Relaxed structures: amorphous Zr81Sr19 oxide

A learned potential made each cell by melting and quenching, and DFT then relaxed it at 0 K.

A cell of the glass, with its volume free (O65Sr7Zr29), relaxed in r2SCAN+rVV10:
101
Lattice="11.1843 0 0 0 11.1843 0 0 0 11.1843" pbc="T T T"
O 5.934 4.996 0.265
Zr 9.672 5.335 0.295
Zr 6.48 9.059 0.531
O 10.931 9.557 0.595
O 3.027 0.689 0.76
O 4.49 9.385 0.797
O 3.09 3.87 0.891
Sr 0.971 2.75 1.23
O 2.167 8.56 1.348
Sr 9.354 0.259 1.496
Sr 1.898 5.986 1.461
Zr 4.162 2.246 1.732
O 10.956 4.747 1.821
O 6.866 7.398 1.79
O 8.359 4.855 1.912
O 9.73 7.227 1.928
Zr 6.492 5.318 2.145
Zr 3.257 10.147 2.159
O 7.218 10.049 2.28
Zr 0.24 8.732 2.364
O 4.692 0.491 2.77
O 10.93 1.722 2.94
O 5.272 3.642 2.907
Zr 8.312 8.283 3.099
O 9.81 9.624 3.168
O 2.744 2.494 3.312
O 0.73 6.964 3.342
O 1.468 10.38 3.255
Zr 9.937 5.416 3.426
O 4.295 9.157 3.716
O 3.383 5.808 3.766
Zr 6.066 10.678 3.869
O 6.337 6.126 4.069
Zr 0.948 0.963 4.199
O 7.154 0.998 4.542
O 9.092 6.99 4.539
O 6.876 8.794 4.53
Zr 3.964 3.659 4.608
O 8.523 4.393 4.595
O 0.108 4.707 4.737
Zr 4.759 7.373 4.69
Zr 1.629 6.07 4.945
O 10.595 0.548 5.363
O 4.689 2.221 5.801
Zr 7.153 5.14 5.827
O 1.908 1.636 5.944
O 5.093 5.039 5.938
O 2.627 4.419 6.026
O 3.053 7.226 5.957
O 0.505 7.468 5.977
O 5.611 10.617 5.98
Sr 9.975 3.009 6.058
Zr 6.495 1.44 6.407
O 9.103 9.044 6.41
Zr 9.782 7.096 6.506
O 5.475 7.723 6.51
Zr 7.014 9.172 6.577
O 7.335 3.287 6.832
Sr 3.371 10.943 6.899
Zr 10.234 10.702 7.026
O 7.736 6.671 7.105
O 9.958 5.218 7.276
O 1.037 10.022 7.307
O 7.932 11.163 7.25
Zr 2.246 2.889 7.509
Zr 3.906 5.886 7.493
Zr 1.545 8.062 7.777
O 10.224 1.298 7.981
O 1.733 5.937 7.995
O 0.458 3.388 8.141
O 5.758 1.135 8.403
O 10.676 7.508 8.372
O 3.514 7.734 8.416
O 3.547 4.098 8.637
O 7.11 8.962 8.573
O 2.864 1.404 8.721
O 5.586 5.527 8.748
Zr 0.044 5.381 8.847
Zr 6.93 7.001 9.116
O 9.886 10.078 9.058
Sr 6.817 3.281 9.373
Zr 7.861 10.882 9.363
O 3.579 10.18 9.452
Zr 10.147 2.461 9.64
O 1.408 8.571 9.76
O 8.923 4.204 9.926
Sr 1.171 10.964 9.897
Zr 4.516 0.684 9.957
O 8.344 1.49 10.11
O 8.521 6.909 10.33
Zr 10.11 8.43 10.301
O 5.584 7.812 10.36
Zr 3.413 8.335 10.43
O 0.091 4.086 10.524
Zr 4.184 4.59 10.541
O 6.192 10.86 10.616
O 11.082 6.582 10.728
O 3.269 6.306 10.764
O 10.922 1.335 11.014
O 4.986 2.46 10.986
O 8.358 9.55 10.991

A cell of the glass, with its volume free (O65Sr7Zr29), relaxed in r2SCAN+rVV10:
101
Lattice="11.1158 0 0 0 11.1158 0 0 0 11.1158" pbc="T T T"
O 3.262 4.434 0.261
Zr 5.128 4.934 0.274
O 2.584 7.284 0.444
Zr 1.232 9.059 0.355
O 5.95 0.779 0.627
O 10.722 7.716 0.683
Zr 7.372 2.435 0.858
Zr 4.493 8.021 0.916
O 3.255 9.78 0.901
O 3.283 1.434 0.967
O 9.131 3.407 1.096
Zr 2.027 2.897 1.311
O 0.692 4.9 1.261
Sr 10.489 0.801 1.454
O 7.877 9.89 1.471
Zr 8.808 8.056 1.551
O 6.063 3.9 1.925
O 4.645 6.171 1.923
O 7.47 6.667 1.968
Zr 2.274 5.962 2.089
O 0.941 9.83 2.337
Zr 6.144 10.726 2.338
O 7.399 1.385 2.707
O 5.196 8.899 2.673
O 0.826 2.3 2.818
O 2.863 4.155 2.957
O 2.622 7.825 3.131
Sr 10.195 4.065 3.231
Zr 3.006 9.897 3.151
O 4.428 0.197 3.288
Zr 6.407 5.543 3.286
O 9.655 8.251 3.369
O 9.946 0.175 3.731
O 1.044 5.944 3.79
Sr 4.602 2.47 3.877
Zr 10.959 9.583 4.098
O 6.98 10.244 4.149
O 8.141 4.998 4.228
Zr 8.179 0.784 4.588
O 5.79 6.844 4.723
O 1.81 10.458 4.739
Zr 1.93 4.436 4.927
O 5.761 4.306 4.974
O 9.087 2.499 5.051
Zr 5.938 8.792 5.079
O 3.817 9.019 5.073
O 3.425 5.818 5.241
Zr 2.268 7.454 5.232
Sr 0.497 1.413 5.369
O 6.518 1.867 5.375
Sr 9.491 6.701 5.43
O 2.731 2.698 5.548
O 0.12 3.843 5.49
O 0.388 8.11 5.477
Zr 7.581 3.657 5.821
O 7.693 8.25 5.949
O 10.262 10.146 6.063
Zr 5.057 5.608 6.511
O 7.911 0.129 6.608
O 1.334 5.74 6.699
O 4.22 1.026 6.843
Zr 3.298 10.256 6.778
O 5.454 9.845 6.888
O 9.152 4.698 7.011
O 2.345 8.419 7.109
Zr 8.631 9.473 7.248
Zr 6.226 0.941 7.351
O 6.795 5.143 7.376
Zr 11.084 4.436 7.526
Zr 0.449 9.182 7.508
O 1.489 10.977 7.456
O 4.761 7.265 7.595
Zr 3.08 2.592 7.662
O 3.913 4.397 7.745
O 9.895 7.695 7.696
O 7.276 2.634 7.772
O 1.089 2.772 7.831
O 7.302 9.18 8.74
O 9.961 10.06 8.697
Zr 5.369 8.74 8.803
Zr 7.952 4.294 8.852
Sr 2.572 6.456 9.019
O 3.728 9.899 8.978
O 9.78 3.347 9.122
Sr 10.958 1.094 9.181
O 6.067 0.246 9.255
O 3.556 1.697 9.378
O 0.29 5.53 9.386
O 0.839 8.291 9.445
Zr 10.075 7.38 9.717
O 8.923 5.659 10.145
O 6.634 3.75 10.445
O 5.069 6.777 10.404
Zr 7.564 10.357 10.514
Zr 4.191 0.299 10.601
O 8.619 8.495 10.651
O 8.522 0.993 10.896
Zr 10.534 4.269 10.867
O 5.645 9.375 10.914
O 0.648 10.761 10.885
O 0.548 2.592 11.04

A cell of the glass, with its volume free (O65Sr7Zr29), relaxed in r2SCAN+rVV10:
101
Lattice="11.0921 0 0 0 11.0921 0 0 0 11.0921" pbc="T T T"
O 5.973 2.25 0.021
Zr 1.384 5.146 0.182
O 4.387 11.026 0.248
O 0.532 7.183 0.269
O 9.123 2.376 0.446
O 1.728 3.172 0.401
Zr 7.487 7.754 0.381
Zr 2.454 8.253 0.406
O 9.388 8.84 0.576
O 2.972 6.237 0.893
O 7.596 4.414 1.077
O 6.983 0.283 1.185
Sr 3.574 1.936 1.231
O 10.378 0.154 1.257
O 10.838 4.683 1.307
Zr 7.352 2.41 1.577
O 1.333 9.248 1.62
Zr 5.432 9.887 1.643
O 6.152 6.552 1.678
O 4.019 8.404 1.686
O 4.591 4.101 2.012
Zr 10.663 7.935 2.113
O 7.199 8.967 2.096
O 8.923 6.801 2.234
Zr 8.674 10.421 2.155
Sr 10.847 2.372 2.419
Zr 4.31 6.155 2.547
O 8.576 1.253 2.769
Zr 7.542 5.504 2.906
O 6.127 2.33 3.347
O 8.461 3.602 3.441
O 0.899 7.197 3.425
O 10.004 9.423 3.396
O 3.046 1.946 3.627
O 5.032 10.348 3.558
O 3.016 4.829 3.794
Sr 2.676 9.38 3.768
Zr 4.37 3.294 4.043
O 5.728 5.453 4.124
O 3.768 7.241 4.191
O 0.4 3.936 4.325
O 7.964 10.74 4.54
Zr 7.642 1.71 4.612
Zr 1.404 5.679 4.59
O 10.099 1.62 4.81
O 8.416 5.721 4.76
O 6.99 8.128 5.029
Zr 9.637 4.077 5.16
O 0.945 10.441 5.25
Zr 10.098 10.695 5.197
Zr 6.095 10.061 5.364
Zr 5.288 7.002 5.573
Sr 1.663 1.757 5.795
O 10.636 6.005 5.754
O 5.965 1.041 5.857
Zr 8.698 7.216 6.039
O 8.021 2.961 6.143
O 4.596 8.918 6.107
O 4.015 3.164 6.164
O 2.01 5.847 6.509
O 9.709 8.986 6.47
O 7.024 6.577 7.024
O 9.41 0.504 7.076
O 10.142 3.772 7.117
O 4.422 6.393 7.282
Sr 1.46 8.965 7.287
O 6.947 9.807 7.282
O 2.294 0.081 7.637
Zr 5.234 2.007 7.634
O 1.586 3.575 7.589
Zr 3.52 4.653 7.671
Zr 0.314 5.369 7.66
Zr 8.908 2.356 7.983
O 9.505 6.448 7.959
Zr 8.676 9.959 8.108
O 5.358 3.944 8.311
O 7.009 1.727 8.531
Sr 5.316 8.455 8.609
O 5.062 0.108 8.701
O 0.761 7.104 8.675
Zr 7.68 5.901 8.791
O 3.456 2.139 9.046
O 10.618 1.962 9.2
O 8.324 4.026 9.206
O 8.269 8.233 9.201
O 10.7 9.654 9.212
Zr 3.117 -0.001 9.384
Zr 1.495 2.734 9.462
O 2.75 4.789 9.59
O 0.075 4.589 9.728
O 2.944 9.028 9.673
O 8.502 0.077 9.8
Zr 10.262 7.689 9.752
O 6.293 6.601 10.03
Zr 6.438 0.451 10.234
Zr 10.515 0.269 10.428
O 1.49 0.753 10.406
O 8.9 6.286 10.61
Sr 5.186 4.566 10.755
O 6.32 9.322 10.75
Zr 9.398 4.277 11.028

A cell of the glass, with its volume free (O64Sr6Zr29), relaxed in r2SCAN+rVV10:
99
Lattice="11.0015 0 0 0 11.0015 0 0 0 11.0015" pbc="T T T"
O 2.508 5.259 0.044
O 3.102 1.145 0.214
O 7.11 5.328 0.155
O 9.125 7.714 0.234
Zr 2.914 10.185 0.189
Sr 5.636 1.254 0.576
O 4.288 3.399 0.581
O 0.708 7.548 1.046
O 6.624 8.081 0.956
Sr 10.418 5.19 1.054
Zr 9.235 1.064 1.234
O 1.615 3.303 1.41
O 4.75 5.902 1.366
O 4.516 10.022 1.547
O 9.461 9.988 1.588
O 10.059 2.776 1.812
Zr 4.838 7.898 1.852
O 1.868 9.834 1.899
Zr 3.208 4.647 2.07
Zr 8.284 8.246 2.149
O 7.487 1.17 2.347
O 8.726 6.262 2.593
Sr 6.708 5.018 2.887
O 2.154 6.17 2.95
Zr 1.226 8.111 3.007
O 4.663 1.189 3.136
Zr 0.612 2.692 3.17
O 4.672 3.986 3.383
O 10.013 8.21 3.425
Zr 3.351 10.564 3.361
O 3.376 8.413 3.464
O 7.727 9.612 3.516
O 5.872 7.308 3.562
O 2.145 1.287 3.826
O 10.443 1.055 3.859
O 2.286 3.761 3.858
Zr 6.56 0.445 4.025
O 10.858 4.499 3.993
O 0.86 9.772 4.192
Zr 9.598 10.206 4.261
Zr 9.712 6.247 4.4
O 5.238 9.963 4.356
Zr 3.935 2.519 4.526
O 0.644 7.054 4.9
O 8.152 4.958 4.99
Zr 1.848 5.435 5.012
Zr 4.804 8.117 5.136
O 8.099 0.381 5.285
O 5.813 2.055 5.336
O 3.06 10.582 5.443
Zr 1.098 0.262 5.531
O 3.37 6.734 5.699
Sr 9.171 2.586 5.763
O 0.751 2.211 6.143
O 3.291 4.275 6.15
O 9.069 7.186 6.051
O 10.255 10.306 6.148
O 5.892 6.951 6.508
O 3.552 1.89 6.656
O 0.8 4.965 6.811
Zr 7.672 5.807 6.783
O 6.022 4.509 7.097
O 4.596 9.139 7.052
Sr 0.16 8.262 7.185
Zr 4.335 5.673 7.288
Zr 1.974 3.202 7.433
O 7.519 2.034 7.507
Zr 5.584 2.5 7.475
O 8.942 4.226 7.516
O 1.496 10.494 7.466
Zr 3.614 10.929 7.464
Sr 7.922 10.605 7.778
O 5.407 0.632 8.132
O 9.877 1.589 8.387
Zr 10.492 5.093 8.537
O 3.168 6.989 8.506
O 8.585 6.461 8.583
O 3.83 3.922 8.771
O 2.049 1.607 8.877
Zr 4.803 8.386 8.935
Zr 0.266 0.388 8.954
O 10.018 9.68 9.077
Zr 8.352 2.812 9.206
O 1.055 3.878 9.184
O 5.569 6.363 9.212
O 6.739 8.775 9.21
O 0.278 6.793 9.296
O 3.825 10.091 9.351
O 6.314 3.143 9.58
O 9.589 4.162 10.085
Zr 7.521 7.095 10.127
O 1.442 9.199 10.099
Zr 2.048 7.031 10.271
Zr 2.495 2.977 10.51
Zr 5.341 4.735 10.452
O 8.129 1.331 10.63
O 10.95 0.354 10.97
O 3.754 8.063 10.969
Zr 10.592 9.162 10.976

A cell of the glass, with its volume free (O65Sr7Zr29), relaxed in r2SCAN+rVV10:
101
Lattice="11.1972 0 0 0 11.1972 0 0 0 11.1972" pbc="T T T"
O 8.705 4.871 0.012
O 10.09 7.018 0.063
O 1.502 3.721 0.323
O 5.345 9.639 0.302
Zr 10.747 4.994 0.447
O 1.29 1.211 0.538
O 2.614 8.517 0.523
Zr 9.662 8.908 0.72
Sr 3.234 10.881 0.933
Zr 2.873 5.153 0.967
Zr 4.814 7.917 0.995
O 4.545 3.866 1.127
O 1.084 6.219 1.155
O 5.001 1.407 1.303
O 9.935 11.029 1.359
O 7.949 2.398 1.51
O 8.059 9.164 1.807
Sr 6.931 5.027 1.862
Sr 6.838 0.005 2.072
Zr 1.143 2.509 2.17
O 10.977 8.633 2.241
O 10.699 3.795 2.283
O 3.434 6.572 2.305
Zr 1.829 8.169 2.347
O 8.86 6.423 2.525
O 6.014 7.376 2.635
O 3.877 9.105 2.731
O 2.454 4.054 2.839
Zr 4.435 2.726 2.852
O 1.489 10.272 2.861
O 2.792 1.49 3.069
Zr 9.139 2.393 3.156
O 11.12 1.424 3.346
Zr 10.61 10.49 3.325
Zr 7.849 7.837 3.355
O 6.012 1.942 3.867
O 4.912 4.479 3.851
O 8.47 3.919 4.038
O 8.748 0.521 4.091
Sr 10.46 5.623 4.167
Zr 3.211 5.651 4.201
O 1.572 7.062 4.176
O 9.349 9.14 4.306
O 6.692 9.658 4.274
Zr 2.413 11.168 4.544
Zr 4.791 8.978 4.567
O 4.444 11.129 4.82
O 7.774 6.825 5.231
O 4.446 6.968 5.171
O 0.435 10.432 5.232
O 2.769 9.247 5.278
Sr 6.619 4.676 5.604
Zr 8.192 10.16 5.578
Zr 5.736 1.297 5.742
O 2.437 4.768 5.831
O 10.574 7.426 5.912
O 1.994 1.143 6.121
Zr 1.031 8.443 6.077
O 7.283 2.543 6.428
O 4.483 2.56 6.565
O 9.841 5.038 6.663
O 5.104 9.085 6.661
O 6.917 0.098 6.939
Zr 8.884 6.87 6.921
O 9.542 11.031 6.921
O 10.364 2.148 7
Zr 0.402 0.501 7.068
Zr 4.142 7.475 7.206
O 8.205 8.871 7.221
Zr 3.284 3.877 7.354
O 2.156 7.518 7.523
O 4.682 5.404 7.586
Zr 8.437 1.518 7.656
O 0.388 9.638 7.736
Zr 10.622 3.942 8.045
O 1.476 3.331 8.181
O 7.472 6.074 8.412
Zr 9.659 9.548 8.601
O 9.896 7.465 8.655
O 8.836 3.231 8.758
O 5.02 7.641 8.973
O 0.769 0.93 9.107
Sr 6.16 9.791 9.067
O 9.132 0.331 9.416
O 3.746 3.747 9.554
Zr 5.391 5.683 9.579
O 11.124 5.069 9.664
Sr 1.086 7.601 9.825
O 6.749 1.539 9.971
Zr 1.979 2.371 9.964
O 3.565 1.196 10.085
Zr 8.368 6.722 10.117
O 8.304 8.832 10.162
O 6.386 4.059 10.431
O 10.887 9.695 10.39
Zr 5.085 2.419 10.727
Zr 8.194 2.908 10.683
Zr 10.69 0.576 10.791
O 3.934 6.273 10.892
O 10.23 2.565 10.977
O 6.527 6.745 11.078

A cell of the glass, with its volume free (O65Sr7Zr29), relaxed in r2SCAN+rVV10:
101
Lattice="11.047 0 0 0 11.047 0 0 0 11.047" pbc="T T T"
O 0.077 0.876 0.015
O 3.515 4.299 0.046
O 0.484 8.983 0.298
Zr 4.542 2.44 0.524
O 0.548 4.029 0.45
O 5.843 4.148 0.526
O 8.438 0.817 0.705
O 1.885 6.757 0.809
Zr 10.067 10.362 0.774
O 8.749 4.453 0.947
O 3.251 9.17 1.062
O 6.281 10.319 1.234
Sr 10.592 5.872 1.738
O 6.451 6.532 1.737
Sr 1.389 1.924 1.763
O 3.845 1.225 2.012
Zr 7.223 4.574 2.06
Sr 4.004 6.031 2.087
O 6.337 2.457 2.159
Zr 1.517 8.831 2.199
O 8.719 9.314 2.18
Zr 4.482 10.315 2.239
Zr 7.246 0.742 2.393
O 0.235 10.547 2.538
Zr 7.245 7.855 2.926
O 8.637 6.257 3.003
O 2.661 3.926 3.061
O 5.163 8.427 3.23
O 10.878 8.202 3.285
O 8.925 0.72 3.456
O 2.252 7.407 3.577
O 2.812 9.981 3.561
O 5.698 0.111 3.7
O 0.196 2.397 3.841
O 8.467 3.645 3.785
O 5.675 4.832 3.793
Zr 9.755 9.915 3.985
Sr 4.714 2.528 4.11
O 0.036 5.584 4.207
Zr 1.435 3.802 4.557
O 7.705 9.42 4.597
Zr 8.939 5.322 4.797
Zr 3.772 8.482 4.762
Zr 9.444 2.154 4.866
O 7.258 6.877 4.863
Zr 0.604 7.379 5.003
O 6.931 1.701 5.312
O 10.293 0.312 5.63
O 2.608 2.405 5.561
O 10.083 8.643 5.636
Zr 5.73 5.471 5.655
O 4.066 6.663 5.653
Zr 6.378 10.849 5.705
O 10.423 3.843 5.863
O 4.648 9.845 5.912
Sr 1.799 0.046 5.972
O 2.083 8.45 6.026
O 2.09 4.813 6.313
O 5.06 3.611 6.376
O 7.512 4.55 6.361
Zr 8.157 8.166 6.366
O 9.263 6.341 6.557
O 8.803 2.163 6.832
O 0.62 6.648 7.032
O 7.925 10.187 7.01
O 6.354 6.96 7.155
Zr 6.826 2.558 7.319
Zr 2.722 6.734 7.342
O 5.58 0.883 7.403
Zr 3.257 3.314 7.407
Zr 0.116 4.73 7.484
Zr 9.558 0.457 7.684
O 2.707 1.307 7.919
O 3.992 5.326 8.194
Zr 8.036 5.683 8.199
O 0.227 10.417 8.206
O 3.855 8.124 8.278
O 8.265 7.84 8.395
O 10.858 1.894 8.494
O 1.612 4.032 8.695
O 7.038 3.962 8.841
O 7.956 1.193 8.942
Zr 5.769 7.87 8.919
O 4.615 2.878 9.007
O 9.847 5.117 8.964
Sr 10.597 8.196 8.981
Zr 4.322 0.548 9.057
O 1.715 6.886 9.265
Zr 1.258 0.757 9.394
O 5.757 9.845 9.382
O 2.786 10.199 9.495
O 6.748 6.265 9.713
Zr 5.278 4.821 9.766
O 9.04 9.851 10.117
Zr 2.868 8.254 10.279
Zr 7.308 10.889 10.279
Sr 9.453 2.891 10.387
Zr 1.821 5.08 10.523
O 4.481 7.032 10.459
O 5.631 1.139 10.557
O 2.913 1.537 10.569
